Relaxed structures from a DFT study of these cases:
- (cyclopentadienyl)tris(dimethylamido)hafnium adsorbed on a full inhibitor layer of acetylacetone (enol) (bound by Hacac → C5H7O2* + ½ H2; 2.7 per nm²) on bare Cu(111)
- the reaction HfCp(NMe2)3 → C11H22HfN3* + H* (by C-H scission; HfCp(NMe2)3 = (cyclopentadienyl)tris(dimethylamido)hafnium) at a full inhibitor layer of acetylacetone (enol) (bound by Hacac → C5H7O2* + ½ H2; 2.7 per nm²) on bare Cu(111)
- the reaction [C5H7O2]* + HfCp(NMe2)3 → NMe2* + [C5H7O2]Hf(C5H5)(NMe2)2* (HfCp(NMe2)3 = (cyclopentadienyl)tris(dimethylamido)hafnium) at a full inhibitor layer of acetylacetone (enol) (bound by Hacac → C5H7O2* + ½ H2; 2.7 per nm²) on bare Cu(111)
- the reaction HfCp(NMe2)3 → Hf(C5H5)(NMe2)2* + NMe2* (HfCp(NMe2)3 = (cyclopentadienyl)tris(dimethylamido)hafnium) at a full inhibitor layer of acetylacetone (enol) (bound by Hacac → C5H7O2* + ½ H2; 2.7 per nm²) on bare Cu(111)
- (cyclopentadienyl)tris(dimethylamido)hafnium adsorbed on a full inhibitor layer of acetylacetone (enol) (bound by Hacac → C5H7O2* + ½ H2; 2.7 per nm²), less one molecule per cell, on bare Cu(111)
- the reaction [C5H7O2]* + HfCp(NMe2)3 → NMe2* + [C5H7O2]Hf(C5H5)(NMe2)2* (HfCp(NMe2)3 = (cyclopentadienyl)tris(dimethylamido)hafnium) at a full inhibitor layer of acetylacetone (enol) (bound by Hacac → C5H7O2* + ½ H2; 2.7 per nm²), less one molecule per cell, on bare Cu(111)
- the reaction HfCp(NMe2)3 → Hf(C5H5)(NMe2)2* + NMe2* (HfCp(NMe2)3 = (cyclopentadienyl)tris(dimethylamido)hafnium) at a full inhibitor layer of acetylacetone (enol) (bound by Hacac → C5H7O2* + ½ H2; 2.7 per nm²), less one molecule per cell, on bare Cu(111)

They can include metastable forms and reference structures, such as a clean host or a free molecule. Learned potentials proposed many of the starting structures, and made any amorphous part.

A slab (C20Cu108H28O8), relaxed in r2SCAN+rVV10 with the first 54 atoms held:
164
Lattice="13.0813 0 0 -6.5407 11.3288 0 0 0 25" pbc="T T F"
Cu 2.907 0 6
Cu 7.267 0 6
Cu 11.628 0 6
Cu 0.727 1.259 6
Cu 5.087 1.259 6
Cu 9.448 1.259 6
Cu -1.454 2.518 6
Cu 2.907 2.518 6
Cu 7.267 2.518 6
Cu 0.727 3.776 6
Cu 5.087 3.776 6
Cu 9.448 3.776 6
Cu -1.454 5.035 6
Cu 2.907 5.035 6
Cu 7.267 5.035 6
Cu -3.634 6.294 6
Cu 0.727 6.294 6
Cu 5.087 6.294 6
Cu -1.454 7.553 6
Cu 2.907 7.553 6
Cu 7.267 7.553 6
Cu -3.634 8.811 6
Cu 0.727 8.811 6
Cu 5.087 8.811 6
Cu -5.814 10.07 6
Cu -1.453 10.07 6
Cu 2.907 10.07 6
Cu 1.454 0 8.056
Cu 5.814 0 8.056
Cu 10.174 0 8.056
Cu -0.727 1.259 8.056
Cu 3.634 1.259 8.056
Cu 7.994 1.259 8.056
Cu 1.454 2.518 8.056
Cu 5.814 2.518 8.056
Cu 10.174 2.518 8.056
Cu -0.727 3.776 8.056
Cu 3.634 3.776 8.056
Cu 7.994 3.776 8.056
Cu -2.907 5.035 8.056
Cu 1.454 5.035 8.056
Cu 5.814 5.035 8.056
Cu -0.727 6.294 8.056
Cu 3.634 6.294 8.056
Cu 7.994 6.294 8.056
Cu -2.907 7.553 8.056
Cu 1.454 7.553 8.056
Cu 5.814 7.553 8.056
Cu -5.087 8.811 8.056
Cu -0.727 8.811 8.056
Cu 3.634 8.811 8.056
Cu -2.907 10.07 8.056
Cu 1.454 10.07 8.056
Cu 5.814 10.07 8.056
Cu 13.057 0 10.112
Cu 2.157 1.242 10.084
Cu 6.534 1.245 10.085
Cu 10.888 1.248 10.128
Cu -0.016 2.515 10.113
Cu 4.354 2.501 10.06
Cu 8.713 2.516 10.104
Cu 2.161 3.757 10.087
Cu 6.546 3.766 10.103
Cu 10.882 3.766 10.115
Cu -0.012 5.004 10.12
Cu 4.368 5.035 10.096
Cu 2.187 6.295 10.09
Cu 6.527 6.276 10.11
Cu -4.341 7.542 10.128
Cu -0.025 7.534 10.103
Cu 4.356 7.529 10.126
Cu -2.2 8.778 10.144
Cu 2.185 8.775 10.097
Cu 6.534 8.807 10.059
Cu -4.357 10.041 10.103
Cu -0.01 10.042 10.066
Cu 4.354 10.077 10.103
Cu -2.193 11.315 10.068
Cu 2.17 11.322 10.081
Cu 8.711 5.031 10.166
Cu -2.187 6.278 10.154
Cu 7.243 7.601 12.043
Cu 2.91 0.012 12.106
Cu 0.748 1.217 12.122
Cu 5.066 1.23 12.128
Cu 9.388 1.179 12.115
Cu 2.942 2.487 12.088
Cu 7.186 2.467 12.13
Cu 11.611 2.474 12.117
Cu 5.044 3.712 12.08
Cu 2.9 4.995 12.076
Cu 0.76 6.267 12.099
Cu 0.73 8.806 12.104
Cu 5.106 8.837 12.078
Cu 2.874 10.04 12.095
Cu -1.455 10.095 12.073
Cu 7.259 10.067 12.105
Cu 0.687 11.277 12.094
Cu 9.391 3.747 12.165
Cu 0.79 3.767 12.197
Cu -1.387 5.046 12.154
Cu 7.233 5.003 12.172
Cu 5.056 6.308 12.19
Cu 9.423 6.312 12.208
Cu -1.408 7.539 12.207
Cu 2.873 7.557 12.208
Cu 5.066 11.293 12.223
Cu -3.655 8.885 12.266
O -2.214 4.035 13.693
O 8.821 2.264 13.773
O 0.295 2.438 13.807
O 6.014 5.44 13.852
O 3.89 7.234 13.981
O 11.421 0.439 14.159
O 9.158 6.445 14.218
O -1.322 7.779 14.232
C -2.041 8.749 14.609
C -3.469 8.764 14.572
H 2.826 2.382 14.745
C -4.249 7.569 14.692
H 6.698 7.634 14.78
H -0.376 10.086 14.783
C 0.759 1.955 14.909
H 6.139 2.994 14.872
C 5.509 4.999 14.943
H 1.441 6.692 14.905
C 9.138 2.155 15.012
C -2.204 3.914 14.971
C 3.554 6.547 15.003
H -3.923 9.651 15
C 12.122 0.158 15.175
H -1.941 10.835 15.21
H 8.719 0.112 15.289
H -0.261 4.685 15.255
C -1.347 9.921 15.256
C 1.999 2.602 15.438
H 1.887 3.689 15.428
H 4.99 9.452 15.358
C 4.341 5.508 15.524
H -1.548 5.834 15.535
C 7.548 7.656 15.471
C 0.192 0.867 15.574
C 10.063 2.993 15.639
C 6.221 3.842 15.565
H 7.287 4.074 15.648
C 2.238 6.889 15.635
H 7.365 1.164 15.654
C -1.253 4.794 15.704
C 8.447 1.061 15.764
H 2.199 7.961 15.841
C 5.106 10.326 16.007
H 7.458 6.771 16.104
H 7.489 8.559 16.074
H -1.175 9.668 16.309
H 2.266 2.257 16.436
H 3.992 5.025 16.428
H 4.114 10.558 16.404
H 0.679 0.546 16.486
H 5.816 3.561 16.536
H 2.042 6.327 16.547
H 10.204 2.882 16.706
H 8.714 1.037 16.82
H -1.212 4.575 16.77
H 5.772 10.088 16.835

A slab (C26Cu108H44HfN3O6), relaxed in r2SCAN+rVV10 with the first 54 atoms held:
188
Lattice="13.0813 0 0 -6.5407 11.3288 0 0 0 27.5" pbc="T T F"
Cu 2.907 0 6
Cu 7.267 0 6
Cu 11.628 0 6
Cu 0.727 1.259 6
Cu 5.087 1.259 6
Cu 9.448 1.259 6
Cu -1.454 2.518 6
Cu 2.907 2.518 6
Cu 7.267 2.518 6
Cu 0.727 3.776 6
Cu 5.087 3.776 6
Cu 9.448 3.776 6
Cu -1.454 5.035 6
Cu 2.907 5.035 6
Cu 7.267 5.035 6
Cu -3.634 6.294 6
Cu 0.727 6.294 6
Cu 5.087 6.294 6
Cu -1.454 7.553 6
Cu 2.907 7.553 6
Cu 7.267 7.553 6
Cu -3.634 8.811 6
Cu 0.727 8.811 6
Cu 5.087 8.811 6
Cu -5.814 10.07 6
Cu -1.453 10.07 6
Cu 2.907 10.07 6
Cu 1.454 0 8.055
Cu 5.814 0 8.055
Cu 10.174 0 8.055
Cu -0.727 1.259 8.055
Cu 3.634 1.259 8.055
Cu 7.994 1.259 8.055
Cu 1.454 2.518 8.055
Cu 5.814 2.518 8.055
Cu 10.174 2.518 8.055
Cu -0.727 3.776 8.055
Cu 3.634 3.776 8.055
Cu 7.994 3.776 8.055
Cu -2.907 5.035 8.055
Cu 1.454 5.035 8.055
Cu 5.814 5.035 8.055
Cu -0.727 6.294 8.055
Cu 3.634 6.294 8.055
Cu 7.994 6.294 8.055
Cu -2.907 7.553 8.055
Cu 1.454 7.553 8.055
Cu 5.814 7.553 8.055
Cu -5.087 8.811 8.055
Cu -0.727 8.811 8.055
Cu 3.634 8.811 8.055
Cu -2.907 10.07 8.055
Cu 1.454 10.07 8.055
Cu 5.814 10.07 8.055
Cu 8.721 0.001 10.111
Cu 2.176 1.253 10.065
Cu 6.541 1.257 10.107
Cu 10.89 1.256 10.123
Cu -0.027 2.509 10.125
Cu 4.357 2.503 10.074
Cu 8.713 2.501 10.131
Cu 10.887 3.747 10.116
Cu 2.154 3.756 10.111
Cu 6.541 3.761 10.099
Cu 0.014 5.01 10.101
Cu 4.359 5.021 10.074
Cu 8.712 5.027 10.109
Cu -2.201 6.283 10.081
Cu 2.181 6.281 10.098
Cu 6.549 6.294 10.131
Cu 0.007 7.532 10.088
Cu 4.348 7.536 10.084
Cu -2.204 8.808 10.137
Cu 2.169 8.797 10.086
Cu 6.536 8.783 10.094
Cu -4.361 10.037 10.101
Cu -0.031 10.052 10.113
Cu 4.346 10.052 10.071
Cu -2.179 11.304 10.098
Cu 6.529 11.318 10.059
Cu 8.717 7.542 10.179
Cu -1.42 5.027 12.05
Cu 2.884 0.024 12.072
Cu 0.741 1.196 12.075
Cu 5.065 1.248 12.115
Cu 2.917 2.487 12.12
Cu 5.035 3.758 12.11
Cu 9.486 3.779 12.118
Cu 2.917 5.003 12.104
Cu 7.201 5.057 12.126
Cu 0.742 6.265 12.14
Cu 5.047 6.272 12.126
Cu -1.409 7.524 12.065
Cu 2.908 7.536 12.133
Cu 0.733 8.805 12.117
Cu 5.046 8.788 12.11
Cu 2.9 10.027 12.115
Cu 7.235 10.078 12.07
Cu 0.716 11.294 12.133
Cu 5.101 11.252 12.076
Cu 9.43 1.169 12.198
Cu 7.203 2.437 12.164
Cu 11.645 2.479 12.208
Cu 0.766 3.729 12.21
Cu -3.611 6.274 12.171
Cu 7.194 7.544 12.229
Cu -3.633 8.813 12.23
Cu -1.437 10.08 12.231
O 7.986 3.693 13.606
O 10.465 1.887 13.898
O -0.151 3.232 14.029
O 8.113 8.293 13.954
O -2.52 9.574 13.988
O -3.187 5.738 14.073
H 2.175 5.188 14.543
C 1.694 6.143 14.7
H 4.435 0.811 14.751
H 2.167 2.184 14.831
H -0.473 5.601 14.751
C 0.296 6.358 14.824
H 5.74 9.338 14.757
H 3.419 10.744 14.801
C 10.926 1.287 14.935
C 7.791 3.818 14.885
C 2.351 7.389 14.901
H 3.42 7.557 14.89
C 7.831 9.083 14.918
C -3.05 10.258 14.934
C 0.07 2.423 14.991
H 5.801 3.111 14.992
C 0.096 7.737 15.11
C 1.359 8.368 15.141
H 7.014 1.864 15.167
C 9.399 5.701 15.234
H -0.863 8.223 15.22
H 1.537 9.418 15.324
C -4.347 10.037 15.418
C 4.333 0.025 15.513
C 10.044 0.233 15.531
C 12.193 1.519 15.48
C 6.771 2.891 15.457
C 6.458 8.967 15.504
C 1.437 2.453 15.608
H 9.037 0.634 15.67
C 8.427 4.766 15.666
H -3.127 7.678 15.736
H 6.224 7.913 15.673
H -1.198 10.98 15.705
H 4.114 5.607 15.805
H 1.679 3.466 15.942
C -3.167 6.705 16.224
H -4.684 10.657 16.238
H 12.475 0.919 16.335
H 3.909 0.458 16.419
H 1.533 1.767 16.448
H 6.339 9.536 16.425
H 6.684 2.972 16.54
H 4.005 3.996 16.53
H -2.145 6.449 16.522
H 3.884 11.169 16.474
H 8.144 4.803 16.711
H -0.367 4.265 16.759
C 4.023 5.076 16.752
H -3.783 6.765 17.121
Hf 1.298 6.762 17.129
H 4.944 5.264 17.328
N 2.85 5.481 17.497
H -1.856 4.533 17.664
C -0.758 4.568 17.732
H -0.1 9.252 17.72
H 1.267 10.379 17.816
N -0.274 5.883 18.107
N 1.717 8.362 18.311
C 0.81 9.49 18.283
H -0.456 3.802 18.464
H 2.781 3.66 18.583
H 3.463 9.513 18.633
C 2.801 4.748 18.755
H 3.585 7.797 19.065
C 2.916 8.658 19.062
H -2.002 6.42 19.202
H 1.913 5.014 19.333
C -0.91 6.339 19.323
H 0.496 9.777 19.297
H 3.685 4.962 19.373
H -0.525 7.316 19.619
H 2.682 8.919 20.105
H -0.733 5.641 20.157

A slab (C26Cu108H44HfN3O6), relaxed in r2SCAN+rVV10 with the first 54 atoms held:
188
Lattice="13.0813 0 0 -6.5407 11.3288 0 0 0 27.5" pbc="T T F"
Cu 2.907 0 6
Cu 7.267 0 6
Cu 11.628 0 6
Cu 0.727 1.259 6
Cu 5.087 1.259 6
Cu 9.448 1.259 6
Cu -1.454 2.518 6
Cu 2.907 2.518 6
Cu 7.267 2.518 6
Cu 0.727 3.776 6
Cu 5.087 3.776 6
Cu 9.448 3.776 6
Cu -1.454 5.035 6
Cu 2.907 5.035 6
Cu 7.267 5.035 6
Cu -3.634 6.294 6
Cu 0.727 6.294 6
Cu 5.087 6.294 6
Cu -1.454 7.553 6
Cu 2.907 7.553 6
Cu 7.267 7.553 6
Cu -3.634 8.811 6
Cu 0.727 8.811 6
Cu 5.087 8.811 6
Cu -5.814 10.07 6
Cu -1.453 10.07 6
Cu 2.907 10.07 6
Cu 1.454 0 8.055
Cu 5.814 0 8.055
Cu 10.174 0 8.055
Cu -0.727 1.259 8.055
Cu 3.634 1.259 8.055
Cu 7.994 1.259 8.055
Cu 1.454 2.518 8.055
Cu 5.814 2.518 8.055
Cu 10.174 2.518 8.055
Cu -0.727 3.776 8.055
Cu 3.634 3.776 8.055
Cu 7.994 3.776 8.055
Cu -2.907 5.035 8.055
Cu 1.454 5.035 8.055
Cu 5.814 5.035 8.055
Cu -0.727 6.294 8.055
Cu 3.634 6.294 8.055
Cu 7.994 6.294 8.055
Cu -2.907 7.553 8.055
Cu 1.454 7.553 8.055
Cu 5.814 7.553 8.055
Cu -5.087 8.811 8.055
Cu -0.727 8.811 8.055
Cu 3.634 8.811 8.055
Cu -2.907 10.07 8.055
Cu 1.454 10.07 8.055
Cu 5.814 10.07 8.055
Cu 8.721 0.003 10.112
Cu 2.177 1.255 10.064
Cu 6.542 1.259 10.107
Cu 10.89 1.258 10.125
Cu -0.026 2.513 10.126
Cu 4.357 2.505 10.074
Cu 8.714 2.504 10.133
Cu 10.888 3.748 10.117
Cu 2.155 3.759 10.112
Cu 6.541 3.763 10.099
Cu 0.013 5.012 10.101
Cu 4.359 5.024 10.074
Cu 8.713 5.029 10.111
Cu -2.202 6.285 10.083
Cu 2.181 6.283 10.099
Cu 6.549 6.296 10.131
Cu 0.006 7.534 10.089
Cu 4.349 7.539 10.084
Cu -2.204 8.811 10.139
Cu 2.169 8.799 10.086
Cu 6.537 8.786 10.094
Cu -4.361 10.039 10.102
Cu -0.03 10.055 10.113
Cu 4.346 10.055 10.071
Cu -2.179 11.306 10.098
Cu 6.529 11.32 10.06
Cu 8.718 7.544 10.181
Cu 2.885 0.027 12.072
Cu 0.742 1.2 12.072
Cu 5.065 1.25 12.115
Cu 2.917 2.49 12.12
Cu 5.036 3.76 12.106
Cu 9.485 3.779 12.119
Cu -1.42 5.029 12.05
Cu 2.917 5.007 12.107
Cu 7.202 5.058 12.125
Cu 0.742 6.268 12.138
Cu 5.047 6.274 12.127
Cu -1.409 7.525 12.067
Cu 2.905 7.537 12.132
Cu 0.734 8.809 12.118
Cu 5.046 8.79 12.11
Cu 2.901 10.03 12.116
Cu 7.236 10.08 12.07
Cu 0.715 11.296 12.133
Cu 5.101 11.255 12.077
Cu 9.429 1.172 12.202
Cu 7.204 2.441 12.165
Cu 11.646 2.481 12.21
Cu 0.768 3.735 12.213
Cu -3.609 6.273 12.18
Cu 7.194 7.545 12.227
Cu -3.632 8.814 12.231
Cu -1.438 10.081 12.232
O 7.975 3.698 13.613
O 10.459 1.883 13.901
O 8.1 8.318 13.948
O -0.161 3.226 14.026
O -2.527 9.591 13.992
O -3.216 5.772 14.096
H 2.171 5.247 14.584
C 1.664 6.192 14.729
H 4.439 0.819 14.779
H 2.149 2.151 14.84
H -0.49 5.598 14.762
C 0.26 6.374 14.833
H 5.727 9.334 14.768
H 3.405 10.749 14.829
C 10.912 1.294 14.946
C 7.746 3.848 14.883
C 2.29 7.455 14.921
H 3.354 7.648 14.914
C 7.822 9.1 14.92
C -3.056 10.268 14.943
C 0.057 2.427 14.997
H 5.746 3.164 14.958
C 0.024 7.751 15.094
C 1.271 8.414 15.13
H 6.94 1.905 15.176
C 9.352 5.733 15.249
H -0.947 8.215 15.189
H 1.42 9.471 15.296
C 6.704 2.939 15.446
C -4.354 10.05 15.423
C 4.332 0.026 15.534
C 10.025 0.247 15.549
C 12.177 1.531 15.495
C 6.452 8.975 15.512
C 1.426 2.455 15.61
H 9.017 0.649 15.676
C 8.367 4.803 15.667
H 6.229 7.918 15.687
H -1.201 10.974 15.723
H -3.174 7.706 15.774
H 1.686 3.475 15.908
H 4.068 5.704 15.879
H -4.689 10.663 16.249
C -3.224 6.729 16.252
H 3.912 0.451 16.445
H 12.454 0.943 16.36
H 6.333 9.546 16.432
H 1.515 1.794 16.471
H 6.595 3.036 16.526
H 3.858 11.194 16.499
H -2.207 6.468 16.563
H 3.995 4.132 16.69
H 8.061 4.851 16.704
H -0.314 4.271 16.794
C 3.985 5.222 16.853
H -3.854 6.784 17.141
Hf 1.204 6.846 17.141
H 4.896 5.464 17.422
H -1.868 4.517 17.588
N 2.797 5.636 17.568
H -0.304 9.316 17.611
C -0.778 4.586 17.73
H 1.023 10.484 17.767
N -0.355 5.921 18.101
C 0.568 9.587 18.218
N 1.504 8.486 18.305
H -0.507 3.846 18.501
H 2.745 3.872 18.746
H 3.194 9.693 18.715
C 2.752 4.968 18.861
H -2.132 6.393 19.149
C 2.651 8.823 19.119
H 3.345 7.983 19.164
H 0.192 9.875 19.211
C -1.041 6.368 19.295
H 1.857 5.251 19.421
H 3.63 5.224 19.473
H -0.709 7.367 19.58
H -0.85 5.693 20.144
H 2.352 9.08 20.146

A slab (C26Cu108H44HfN3O6), relaxed in r2SCAN+rVV10 with the first 54 atoms held:
188
Lattice="13.0813 0 0 -6.5407 11.3288 0 0 0 27.5" pbc="T T F"
Cu 2.907 0 6
Cu 7.267 0 6
Cu 11.628 0 6
Cu 0.727 1.259 6
Cu 5.087 1.259 6
Cu 9.448 1.259 6
Cu -1.454 2.518 6
Cu 2.907 2.518 6
Cu 7.267 2.518 6
Cu 0.727 3.776 6
Cu 5.087 3.776 6
Cu 9.448 3.776 6
Cu -1.454 5.035 6
Cu 2.907 5.035 6
Cu 7.267 5.035 6
Cu -3.634 6.294 6
Cu 0.727 6.294 6
Cu 5.087 6.294 6
Cu -1.454 7.553 6
Cu 2.907 7.553 6
Cu 7.267 7.553 6
Cu -3.634 8.811 6
Cu 0.727 8.811 6
Cu 5.087 8.811 6
Cu -5.814 10.07 6
Cu -1.453 10.07 6
Cu 2.907 10.07 6
Cu 1.454 0 8.055
Cu 5.814 0 8.055
Cu 10.174 0 8.055
Cu -0.727 1.259 8.055
Cu 3.634 1.259 8.055
Cu 7.994 1.259 8.055
Cu 1.454 2.518 8.055
Cu 5.814 2.518 8.055
Cu 10.174 2.518 8.055
Cu -0.727 3.776 8.055
Cu 3.634 3.776 8.055
Cu 7.994 3.776 8.055
Cu -2.907 5.035 8.055
Cu 1.454 5.035 8.055
Cu 5.814 5.035 8.055
Cu -0.727 6.294 8.055
Cu 3.634 6.294 8.055
Cu 7.994 6.294 8.055
Cu -2.907 7.553 8.055
Cu 1.454 7.553 8.055
Cu 5.814 7.553 8.055
Cu -5.087 8.811 8.055
Cu -0.727 8.811 8.055
Cu 3.634 8.811 8.055
Cu -2.907 10.07 8.055
Cu 1.454 10.07 8.055
Cu 5.814 10.07 8.055
Cu 2.177 1.254 10.065
Cu 6.544 1.254 10.107
Cu 10.892 1.259 10.129
Cu -0.022 2.513 10.123
Cu 4.357 2.502 10.074
Cu 8.714 2.499 10.128
Cu 10.892 3.748 10.118
Cu 2.157 3.76 10.117
Cu 6.543 3.763 10.097
Cu 0.012 5.011 10.097
Cu 4.358 5.02 10.076
Cu 8.713 5.028 10.112
Cu -2.206 6.283 10.087
Cu 2.187 6.281 10.088
Cu 6.545 6.294 10.132
Cu 0.001 7.536 10.079
Cu 4.35 7.539 10.079
Cu -2.206 8.808 10.138
Cu 2.167 8.798 10.081
Cu 6.533 8.785 10.096
Cu -4.363 10.037 10.101
Cu -0.029 10.049 10.117
Cu 4.344 10.053 10.074
Cu -2.177 11.302 10.097
Cu 2.183 11.327 10.114
Cu 6.528 11.318 10.061
Cu 8.716 7.541 10.184
Cu 2.887 0.026 12.07
Cu 0.743 1.197 12.067
Cu 5.068 1.248 12.113
Cu 2.918 2.491 12.12
Cu 5.036 3.757 12.102
Cu 9.496 3.771 12.109
Cu -1.416 5.034 12.059
Cu 2.911 5.016 12.129
Cu 7.195 5.063 12.127
Cu 0.754 6.281 12.112
Cu 5.039 6.277 12.125
Cu -1.406 7.521 12.069
Cu 2.901 7.531 12.127
Cu 0.742 8.786 12.13
Cu 5.037 8.784 12.116
Cu 2.894 10.013 12.126
Cu 7.231 10.08 12.074
Cu 5.096 11.248 12.079
Cu 0.716 11.287 12.132
Cu 9.425 1.162 12.202
Cu 7.207 2.442 12.157
Cu 11.635 2.471 12.211
Cu 0.776 3.75 12.215
Cu -3.61 6.263 12.188
Cu 7.185 7.544 12.224
Cu -3.635 8.81 12.227
Cu -1.428 10.075 12.23
O 8.003 3.731 13.584
O 10.33 1.818 13.935
O -0.253 3.066 13.923
O 8.086 8.334 13.919
O -2.537 9.592 13.944
O -3.244 5.884 14.127
H 1.022 6.185 14.224
H 3.964 4.92 14.723
H 4.451 0.797 14.779
H 1.998 1.764 14.788
H -0.643 6.003 14.829
H 0.898 8.643 14.791
H 5.734 9.344 14.806
C -0.029 2.305 14.929
C 7.851 3.782 14.875
C 7.832 9.089 14.919
C -3.038 10.243 14.927
H 3.241 10.684 14.854
C 10.81 1.207 14.953
H 5.891 3.007 15.011
H 7.147 1.791 15.062
C 0.411 6.017 15.143
H 3.549 6.56 15.225
C 9.413 5.701 15.297
H -0.756 8.335 15.318
C 6.884 2.789 15.426
C -4.324 10.012 15.434
C 12.091 1.439 15.468
C 1.355 2.312 15.493
H 0.668 5.014 15.494
C 6.47 8.962 15.528
C -2.181 11.318 15.521
C 9.944 0.159 15.585
H 1.752 3.329 15.557
C 3.964 5.612 15.588
C 8.487 4.701 15.69
H 6.239 7.904 15.676
C 0.288 8.333 15.661
H -1.171 10.935 15.684
H 8.961 0.578 15.812
H 5.025 5.783 15.849
N 0.682 7.03 16.14
H -3.323 7.648 16.065
H 12.386 0.857 16.332
H -4.638 10.604 16.283
H 3.954 0.397 16.445
H -2.04 6.512 16.429
C -3.126 6.616 16.363
H 0.399 9.089 16.44
H 1.412 1.832 16.469
H 6.833 2.8 16.514
H 3.908 3.111 16.479
H 6.372 9.509 16.464
H 3.847 11.076 16.49
H 8.252 4.645 16.745
N 3.2 5.09 16.695
H -0.915 4.679 17.089
C 3.803 3.899 17.242
H 2.635 9.235 17.179
H -3.56 6.427 17.343
H 4.815 4.092 17.638
Hf 1.762 6.203 17.653
H -0.654 3.162 17.953
H 4.582 7.582 17.985
C 2.594 8.58 18.036
H 3.191 3.49 18.051
C -0.66 4.257 18.062
N 0.619 4.747 18.534
C 3.618 7.707 18.456
H -1.477 4.508 18.759
H 0.533 8.914 18.828
C 1.482 8.404 18.899
C 3.14 6.984 19.578
H 1.031 3.017 19.676
C 0.965 4.111 19.787
C 1.824 7.427 19.859
H 3.691 6.234 20.126
H 1.932 4.459 20.159
H 0.215 4.308 20.571
H 1.186 7.06 20.648
